Relaxed crystal structures

Hf(CN2)2 (Pbcn), relaxed in r2SCANh:
{"group": "Pbcn", "cell": {"a": 9.198, "b": 8.254, "c": 5.943}, "sites": [["Hf", "4c", 0, 0.1128, 0.25], ["C", "8d", 0.2354, 0.1449, 0.6121], ["N", "8d", 0.1211, 0.0738, 0.5605], ["N", "8d", 0.1551, 0.2869, 0.1587]]}

Hf8Ge(CN2)15N2 (P1), relaxed in r2SCANh:
{"group": "P1", "cell": {"a": 10.297, "b": 11.077, "c": 10.911, "alpha": 65.68, "beta": 108.93, "gamma": 71.54}, "sites": [["Hf", "1a", 0.1128, 0.8186, 0.1814], ["Hf", "1a", 0.8827, 0.186, 0.8199], ["Hf", "1a", 0.3943, 0.6773, 0.8171], ["Hf", "1a", 0.6161, 0.8188, 0.682], ["Hf", "1a", 0.0945, 0.3279, 0.6845], ["Hf", "1a", 0.8873, 0.6881, 0.3187], ["Hf", "1a", 0.3824, 0.1908, 0.3092], ["Hf", "1a", 0.6161, 0.3169, 0.1872], ["Ge", "1a", 0.1536, 0.0293, 0.7131], ["C", "1a", 0.8635, 0.5026, 0.7539], ["C", "1a", 0.3317, 0.1162, 0.5964], ["C", "1a", 0.659, 0.3672, 0.9101], ["C", "1a", 0.3698, 0.7516, 0.5043], ["C", "1a", 0.6413, 0.7486, 0.9932], ["C", "1a", 0.1719, 0.5787, 0.6384], ["C", "1a", 0.8427, 0.9132, 0.8619], ["C", "1a", 0.1422, 0.5081, 0.2584], ["C", "1a", 0.8578, 0.9951, 0.2458], ["C", "1a", 0.3479, 0.6378, 0.0932], ["C", "1a", 0.6475, 0.8731, 0.4001], ["C", "1a", 0.3598, 0.2588, 0.0007], ["C", "1a", 0.6342, 0.2464, 0.497], ["C", "1a", 0.145, 0.1012, 0.1364], ["C", "1a", 0.8485, 0.4046, 0.3698], ["N", "1a", 0.0477, 0.1485, 0.7508], ["N", "1a", 0.9281, 0.387, 0.7548], ["N", "1a", 0.4139, 0.0723, 0.5489], ["N", "1a", 0.599, 0.4268, 0.9669], ["N", "1a", 0.446, 0.7455, 0.6229], ["N", "1a", 0.5695, 0.7531, 0.8738], ["N", "1a", 0.0794, 0.5497, 0.5654], ["N", "1a", 0.9153, 0.9567, 0.932], ["N", "1a", 0.2476, 0.1542, 0.647], ["N", "1a", 0.7148, 0.3111, 0.8541], ["N", "1a", 0.1924, 0.8732, 0.71], ["N", "1a", 0.8015, 0.613, 0.7541], ["N", "1a", 0.2626, 0.6002, 0.7121], ["N", "1a", 0.7724, 0.8731, 0.7931], ["N", "1a", 0.2958, 0.7558, 0.3915], ["N", "1a", 0.7095, 0.7467, 0.1057], ["N", "1a", 0.0706, 0.6254, 0.2536], ["N", "1a", 0.9302, 0.8793, 0.2482], ["N", "1a", 0.4276, 0.567, 0.0549], ["N", "1a", 0.573, 0.9413, 0.444], ["N", "1a", 0.4251, 0.2608, 0.1173], ["N", "1a", 0.568, 0.2459, 0.3795], ["N", "1a", 0.0735, 0.0526, 0.0734], ["N", "1a", 0.9163, 0.4575, 0.4304], ["N", "1a", 0.2719, 0.7078, 0.1285], ["N", "1a", 0.7191, 0.8056, 0.3606], ["N", "1a", 0.2115, 0.3962, 0.2625], ["N", "1a", 0.7871, 0.104, 0.245], ["N", "1a", 0.2132, 0.1486, 0.1968], ["N", "1a", 0.7874, 0.3508, 0.314], ["N", "1a", 0.2964, 0.2556, 0.8904], ["N", "1a", 0.6976, 0.248, 0.608]]}

Hf7Ge(CN2)16 (C2), relaxed in r2SCANh:
{"group": "C2", "cell": {"a": 11.796, "b": 16.234, "c": 10.844, "beta": 122.55}, "sites": [["Hf", "2a", 0, 0, 0], ["Hf", "2a", 0, 0.4981, 0], ["Hf", "2b", 0, 0.6361, 0.5], ["Hf", "4c", 0.2398, 0.2441, 0.4976], ["Hf", "4c", 0.2461, 0.8853, 0.9963], ["Ge", "2b", 0, 0.1321, 0.5], ["C", "4c", 0.0426, 0.7614, 0.7363], ["C", "4c", 0.0526, 0.0167, 0.7503], ["C", "4c", 0.0606, 0.2576, 0.7338], ["C", "4c", 0.0636, 0.5121, 0.7632], ["C", "4c", 0.1773, 0.3665, 0.2328], ["C", "4c", 0.1891, 0.869, 0.2357], ["C", "4c", 0.2024, 0.1226, 0.2592], ["C", "4c", 0.2183, 0.6124, 0.2737], ["N", "4c", 0.0127, 0.0482, 0.6354], ["N", "4c", 0.0232, 0.221, 0.3816], ["N", "4c", 0.0318, 0.5451, 0.6518], ["N", "4c", 0.0422, 0.7257, 0.378], ["N", "4c", 0.0903, 0.9811, 0.8694], ["N", "4c", 0.0953, 0.4776, 0.8797], ["N", "4c", 0.1234, 0.7955, 0.8457], ["N", "4c", 0.1251, 0.0903, 0.1467], ["N", "4c", 0.1344, 0.5829, 0.1605], ["N", "4c", 0.1348, 0.294, 0.8435], ["N", "4c", 0.1523, 0.4018, 0.1195], ["N", "4c", 0.1551, 0.9065, 0.1211], ["N", "4c", 0.1967, 0.1456, 0.6083], ["N", "4c", 0.2017, 0.3332, 0.3418], ["N", "4c", 0.2153, 0.6565, 0.6233], ["N", "4c", 0.2239, 0.8325, 0.3452]]}

PbHf7(CN2)16 (C2), relaxed in r2SCANh:
{"group": "C2", "cell": {"a": 11.914, "b": 16.24, "c": 11.032, "beta": 122.65}, "sites": [["Pb", "2a", 0, 0, 0], ["Hf", "2a", 0, 0.4959, 0], ["Hf", "2b", 0, 0.1337, 0.5], ["Hf", "2b", 0, 0.6284, 0.5], ["Hf", "4c", 0.2473, 0.3795, 0], ["Hf", "4c", 0.2467, 0.7447, 0.4987], ["C", "4c", 0.0458, 0.2607, 0.7337], ["C", "4c", 0.0506, 0.7582, 0.7366], ["C", "4c", 0.0622, 0.5083, 0.7646], ["C", "4c", 0.0626, 0.0118, 0.7639], ["C", "4c", 0.1866, 0.8674, 0.2362], ["C", "4c", 0.1878, 0.3661, 0.2361], ["C", "4c", 0.202, 0.6176, 0.2633], ["C", "4c", 0.205, 0.1212, 0.2599], ["N", "4c", 0.027, 0.0458, 0.6535], ["N", "4c", 0.0313, 0.5404, 0.6542], ["N", "4c", 0.0325, 0.7234, 0.3777], ["N", "4c", 0.0375, 0.2272, 0.3819], ["N", "4c", 0.0933, 0.4746, 0.8797], ["N", "4c", 0.0991, 0.9755, 0.8785], ["N", "4c", 0.1237, 0.5841, 0.1539], ["N", "4c", 0.1249, 0.2925, 0.8446], ["N", "4c", 0.1291, 0.7915, 0.8462], ["N", "4c", 0.1302, 0.0993, 0.1397], ["N", "4c", 0.1548, 0.4011, 0.1214], ["N", "4c", 0.1617, 0.9011, 0.1231], ["N", "4c", 0.2127, 0.8348, 0.3449], ["N", "4c", 0.2139, 0.6492, 0.6174], ["N", "4c", 0.215, 0.1526, 0.6224], ["N", "4c", 0.221, 0.3326, 0.3462]]}

Hf7Zr(CN2)16 (C2), relaxed in r2SCANh:
{"group": "C2", "cell": {"a": 11.897, "b": 16.484, "c": 10.965, "beta": 122.8}, "sites": [["Hf", "2a", 0, 0, 0], ["Hf", "2a", 0, 0.4996, 0], ["Hf", "2b", 0, 0.3629, 0.5], ["Hf", "4c", 0.2492, 0.2493, 0.5004], ["Hf", "4c", 0.2496, 0.613, 0.9992], ["Zr", "2b", 0, 0.8628, 0.5], ["C", "4c", 0.0477, 0.1285, 0.2352], ["C", "4c", 0.0493, 0.6283, 0.2355], ["C", "4c", 0.0641, 0.3787, 0.2653], ["C", "4c", 0.0636, 0.8781, 0.2638], ["C", "4c", 0.1862, 0.2338, 0.7355], ["C", "4c", 0.1874, 0.7336, 0.7351], ["C", "4c", 0.2014, 0.484, 0.7645], ["C", "4c", 0.2013, 0.9841, 0.7665], ["N", "4c", 0.0319, 0.9127, 0.1547], ["N", "4c", 0.0331, 0.4127, 0.1558], ["N", "4c", 0.034, 0.5932, 0.8788], ["N", "4c", 0.0349, 0.0933, 0.8794], ["N", "4c", 0.095, 0.3433, 0.3794], ["N", "4c", 0.0954, 0.8421, 0.3777], ["N", "4c", 0.1225, 0.9504, 0.657], ["N", "4c", 0.1233, 0.4499, 0.6552], ["N", "4c", 0.1254, 0.1624, 0.3451], ["N", "4c", 0.1281, 0.6619, 0.3452], ["N", "4c", 0.1544, 0.2691, 0.6211], ["N", "4c", 0.157, 0.7686, 0.6209], ["N", "4c", 0.2152, 0.5193, 0.1195], ["N", "4c", 0.2156, 0.0195, 0.1214], ["N", "4c", 0.2182, 0.1998, 0.8452], ["N", "4c", 0.2177, 0.7001, 0.8447]]}

Hf8Si(CN2)15N2 (P1), relaxed in r2SCANh:
{"group": "P1", "cell": {"a": 10.324, "b": 11.039, "c": 10.883, "alpha": 66.02, "beta": 108.86, "gamma": 71.53}, "sites": [["Hf", "1a", 0.1128, 0.8186, 0.1814], ["Hf", "1a", 0.8866, 0.1831, 0.8202], ["Hf", "1a", 0.3913, 0.6819, 0.818], ["Hf", "1a", 0.6154, 0.8186, 0.6824], ["Hf", "1a", 0.0919, 0.3293, 0.6837], ["Hf", "1a", 0.8897, 0.6865, 0.3203], ["Hf", "1a", 0.3851, 0.19, 0.3087], ["Hf", "1a", 0.6152, 0.3187, 0.1837], ["Si", "1a", 0.1624, 0.0352, 0.7183], ["C", "1a", 0.8613, 0.5025, 0.753], ["C", "1a", 0.3313, 0.1119, 0.5984], ["C", "1a", 0.6575, 0.3668, 0.9073], ["C", "1a", 0.3648, 0.7564, 0.5033], ["C", "1a", 0.6458, 0.745, 0.9962], ["C", "1a", 0.1663, 0.5843, 0.6379], ["C", "1a", 0.843, 0.9127, 0.8617], ["C", "1a", 0.145, 0.5063, 0.26], ["C", "1a", 0.8573, 0.9957, 0.2442], ["C", "1a", 0.3497, 0.6362, 0.0962], ["C", "1a", 0.6486, 0.8722, 0.4012], ["C", "1a", 0.3592, 0.2593, -0.0012], ["C", "1a", 0.6383, 0.2442, 0.4968], ["C", "1a", 0.1474, 0.1003, 0.1365], ["C", "1a", 0.8498, 0.4042, 0.3682], ["N", "1a", 0.0518, 0.1448, 0.7507], ["N", "1a", 0.9279, 0.3862, 0.755], ["N", "1a", 0.414, 0.0739, 0.5499], ["N", "1a", 0.5931, 0.4277, 0.9613], ["N", "1a", 0.4402, 0.7515, 0.6214], ["N", "1a", 0.575, 0.7488, 0.8771], ["N", "1a", 0.0788, 0.5502, 0.5666], ["N", "1a", 0.9173, 0.9545, 0.933], ["N", "1a", 0.246, 0.1465, 0.6504], ["N", "1a", 0.7183, 0.3082, 0.8551], ["N", "1a", 0.206, 0.8781, 0.7316], ["N", "1a", 0.7976, 0.6134, 0.7521], ["N", "1a", 0.2512, 0.6121, 0.7091], ["N", "1a", 0.7707, 0.8746, 0.7913], ["N", "1a", 0.2917, 0.7593, 0.3911], ["N", "1a", 0.7131, 0.7436, 0.1088], ["N", "1a", 0.0723, 0.6239, 0.2549], ["N", "1a", 0.9304, 0.8788, 0.248], ["N", "1a", 0.4288, 0.5656, 0.0572], ["N", "1a", 0.573, 0.9409, 0.4445], ["N", "1a", 0.4255, 0.26, 0.1163], ["N", "1a", 0.5701, 0.2451, 0.3787], ["N", "1a", 0.0755, 0.0522, 0.0727], ["N", "1a", 0.9194, 0.455, 0.4312], ["N", "1a", 0.2743, 0.7053, 0.1329], ["N", "1a", 0.7214, 0.804, 0.3626], ["N", "1a", 0.2152, 0.3942, 0.2644], ["N", "1a", 0.7861, 0.1056, 0.2421], ["N", "1a", 0.2162, 0.147, 0.1979], ["N", "1a", 0.7865, 0.3535, 0.3091], ["N", "1a", 0.2949, 0.2573, 0.8878], ["N", "1a", 0.7036, 0.2447, 0.6084]]}

Hf7Sn(CN2)16 (C2), relaxed in r2SCANh:
{"group": "C2", "cell": {"a": 11.887, "b": 16.397, "c": 10.94, "beta": 122.81}, "sites": [["Hf", "2a", 0, 0, 0], ["Hf", "2a", 0, 0.4977, 0], ["Hf", "2b", 0, 0.636, 0.5], ["Hf", "4c", 0.2484, 0.2481, 0.4993], ["Hf", "4c", 0.2477, 0.8867, 0.999], ["Sn", "2b", 0, 0.1344, 0.5], ["C", "4c", 0.0471, 0.7642, 0.7358], ["C", "4c", 0.0532, 0.2629, 0.735], ["C", "4c", 0.0562, 0.0142, 0.7584], ["C", "4c", 0.0627, 0.5139, 0.7638], ["C", "4c", 0.184, 0.3687, 0.2337], ["C", "4c", 0.1869, 0.8703, 0.2358], ["C", "4c", 0.202, 0.1213, 0.2631], ["C", "4c", 0.2063, 0.6169, 0.2673], ["N", "4c", 0.0166, 0.0439, 0.6435], ["N", "4c", 0.0314, 0.5478, 0.654], ["N", "4c", 0.032, 0.2272, 0.3791], ["N", "4c", 0.0362, 0.7286, 0.3785], ["N", "4c", 0.0941, 0.4786, 0.8786], ["N", "4c", 0.0937, 0.9806, 0.8773], ["N", "4c", 0.1237, 0.0881, 0.1527], ["N", "4c", 0.1256, 0.7984, 0.8452], ["N", "4c", 0.1277, 0.5841, 0.1563], ["N", "4c", 0.1312, 0.2975, 0.8441], ["N", "4c", 0.1545, 0.4038, 0.1196], ["N", "4c", 0.155, 0.9064, 0.1216], ["N", "4c", 0.2119, 0.1522, 0.6171], ["N", "4c", 0.2131, 0.3352, 0.3433], ["N", "4c", 0.2148, 0.6561, 0.6216], ["N", "4c", 0.2191, 0.8354, 0.3451]]}

Hf7Ti(CN2)16 (C2), relaxed in r2SCANh:
{"group": "C2", "cell": {"a": 11.802, "b": 16.391, "c": 10.879, "beta": 122.55}, "sites": [["Hf", "2a", 0, 0, 0], ["Hf", "2a", 0, 0.4994, 0], ["Hf", "2b", 0, 0.6374, 0.5], ["Hf", "4c", 0.2424, 0.2467, 0.4987], ["Hf", "4c", 0.2492, 0.8855, 0.9985], ["Ti", "2b", 0, 0.1342, 0.5], ["C", "4c", 0.0444, 0.7647, 0.7344], ["C", "4c", 0.055, 0.2617, 0.7354], ["C", "4c", 0.0603, 0.0178, 0.7584], ["C", "4c", 0.0641, 0.5147, 0.7642], ["C", "4c", 0.182, 0.369, 0.2349], ["C", "4c", 0.1884, 0.87, 0.2351], ["C", "4c", 0.2012, 0.1214, 0.2627], ["C", "4c", 0.21, 0.6177, 0.2679], ["N", "4c", 0.0262, 0.0527, 0.6475], ["N", "4c", 0.027, 0.226, 0.3797], ["N", "4c", 0.0325, 0.5486, 0.654], ["N", "4c", 0.0392, 0.7289, 0.3795], ["N", "4c", 0.0933, 0.9815, 0.8735], ["N", "4c", 0.0955, 0.4793, 0.8793], ["N", "4c", 0.1239, 0.0882, 0.1515], ["N", "4c", 0.1235, 0.799, 0.8438], ["N", "4c", 0.1286, 0.5857, 0.1568], ["N", "4c", 0.1308, 0.2967, 0.8457], ["N", "4c", 0.1534, 0.4045, 0.1208], ["N", "4c", 0.1548, 0.9066, 0.1203], ["N", "4c", 0.2054, 0.1518, 0.6162], ["N", "4c", 0.2104, 0.3351, 0.3442], ["N", "4c", 0.2166, 0.6562, 0.6215], ["N", "4c", 0.2227, 0.8346, 0.3449]]}
